Relaxed surfaces of CoRhMnAs (F-43m)

Miller indices refer to the conventional cell with roughly a = 5.9 Å. A slab's termination, or an adsorbate's site, needn't be the most stable one. Unless it was free, the lattice is the bulk crystal's, which may come from another functional.

A (110) slab (5 As, 5 Co, 5 Mn and 5 Rh atoms, net moment 29.3 μB), relaxed in r2SCAN:
20
Lattice="4.2159 0 0 0 5.9622 0 0 0 22.7718" pbc="T T F"
Mn 0 5.92 7.045
As 0 3.024 7.162
Rh 2.108 1.53 7.3
Co 2.108 4.382 7.325
As 2.108 5.961 9.205
Co 0 1.502 9.268
Mn 2.108 2.986 9.346
Rh 0 4.495 9.321
Mn 0 0.021 11.386
Rh 2.108 1.446 11.386
As 0 2.99 11.386
Co 2.108 4.504 11.386
Mn 2.108 2.986 13.426
Co 0 1.502 13.504
Rh 0 4.495 13.451
As 2.108 5.961 13.567
Co 2.108 4.382 15.447
Rh 2.108 1.53 15.472
As 0 3.024 15.61
Mn 0 5.92 15.727

A (111) slab (6 As, 6 Co, 6 Mn and 6 Rh atoms, net moment 34.5 μB), relaxed in r2SCAN with the first 10 atoms held:
24
Lattice="4.2159 0 0 0 7.3021 0 0 0 24.6668" pbc="T T F"
As 0 0 10.612
As 2.108 3.651 10.612
Rh 0 2.434 11.473
Rh 2.108 6.085 11.473
Mn 2.108 1.217 12.333
Mn 0 4.868 12.333
Co 0 0 13.194
Co 2.108 3.651 13.194
As 0 2.434 14.055
As 2.108 6.085 14.055
As 0 4.811 7.377
Rh 2.108 3.744 8.201
Rh 0 7.243 8.19
Mn 0 2.417 8.786
Mn 2.108 6.143 8.842
Co 2.108 1.231 9.774
Co 0 4.872 9.801
Rh 0 4.887 14.798
Rh 2.108 1.194 14.954
Mn 2.108 3.628 15.809
Mn 0 0.003 15.903
Co 0 2.564 16.51
Co 2.108 5.974 16.555
As 0 4.901 17.332

A (331) slab (16 As, 16 Co, 16 Mn and 16 Rh atoms, net moment 92.6 μB), relaxed in r2SCAN with the first 22 atoms held:
64
Lattice="8.4318 0 0 2.1079 9.1883 0 0 0 25.2825" pbc="T T F"
Co 4.216 8.705 10.931
Co 8.432 8.705 10.931
As 2.108 7.254 11.273
As 6.324 7.254 11.273
Rh 4.216 5.803 11.615
Rh 8.432 5.803 11.615
Mn 2.108 4.352 11.957
Mn 6.324 4.352 11.957
Co 4.216 2.902 12.299
Co 8.432 2.902 12.299
As 2.108 1.451 12.641
As 6.324 1.451 12.641
Rh 0 0 12.983
Rh 4.216 0 12.983
Mn 4.216 7.738 13.325
Mn 8.432 7.738 13.325
Co 2.108 6.287 13.667
Co 6.324 6.287 13.667
As 4.216 4.836 14.009
As 8.432 4.836 14.009
Rh 2.108 3.385 14.351
Rh 6.324 3.385 14.351
As 6.321 6.122 7.377
Rh 4.3 4.645 7.75
Mn 6.325 3.141 7.752
Mn 2.106 3.227 7.765
Rh 8.346 4.653 7.75
Co 4.21 1.808 8.411
Co 8.437 1.827 8.423
As 2.104 0.505 8.495
As 6.326 0.505 8.497
Rh 6.32 8.231 8.942
Rh 2.108 8.323 9.033
Mn 4.171 6.794 9.106
Mn 8.474 6.795 9.109
Co 2.107 5.254 9.561
Co 6.323 5.314 9.633
As 4.203 3.82 9.954
As 8.446 3.815 9.951
Rh 2.121 2.392 10.304
Rh 6.311 2.411 10.303
Mn 4.219 0.937 10.646
Mn 8.429 0.981 10.671
Mn 8.432 1.935 14.621
Mn 4.217 1.963 14.66
Co 2.121 0.505 15.001
Co 6.314 0.497 15.004
As 2.087 8.188 15.383
As 6.345 8.2 15.379
Rh 4.215 6.761 15.594
Rh 8.431 6.711 15.759
Mn 2.095 5.214 16.21
Mn 6.336 5.211 16.211
Co 8.432 3.721 16.288
Co 4.216 3.809 16.431
As 2.097 2.418 16.767
As 6.337 2.433 16.768
Rh 4.237 0.974 16.919
Rh 8.415 0.956 16.891
Mn 8.436 8.712 17.459
Mn 4.214 8.781 17.464
Co 2.223 7.268 17.605
Co 6.211 7.273 17.592
As 4.221 5.91 17.982

A (211) slab (9 As, 9 Co, 9 Mn and 9 Rh atoms, net moment 51.5 μB), relaxed in r2SCAN with the first 12 atoms held:
36
Lattice="4.2159 0 0 0 10.3268 0 0 0 24.0762" pbc="T T F"
As 0 1.721 10.821
Rh 0 4.303 10.821
Mn 0 6.885 10.821
Co 0 9.466 10.821
Rh 2.108 0.861 12.038
Mn 2.108 3.442 12.038
Co 2.108 6.024 12.038
As 2.108 8.606 12.038
Mn 0 0 13.255
Co 0 2.582 13.255
As 0 5.163 13.255
Rh 0 7.745 13.255
Mn 2.108 6.926 7.176
As 2.108 1.657 7.349
Rh 2.108 4.28 7.4
Co 2.108 9.47 7.492
As 0 8.395 7.693
Mn 0 3.34 8.333
Rh 0 0.714 8.407
Co 0 6.046 8.432
Co 2.108 2.545 9.633
As 2.108 5.219 9.61
Rh 2.108 7.757 9.687
Mn 2.108 10.298 9.684
Rh 2.108 4.296 14.397
Mn 2.108 6.864 14.405
Co 2.108 9.465 14.45
As 2.108 1.728 14.49
Rh 0 0.892 15.665
Co 0 6.047 15.691
Mn 0 3.506 15.785
As 0 8.646 15.786
Co 2.108 2.636 16.747
Rh 2.108 7.697 16.661
As 2.108 5.116 16.819
Mn 2.108 10.313 16.914
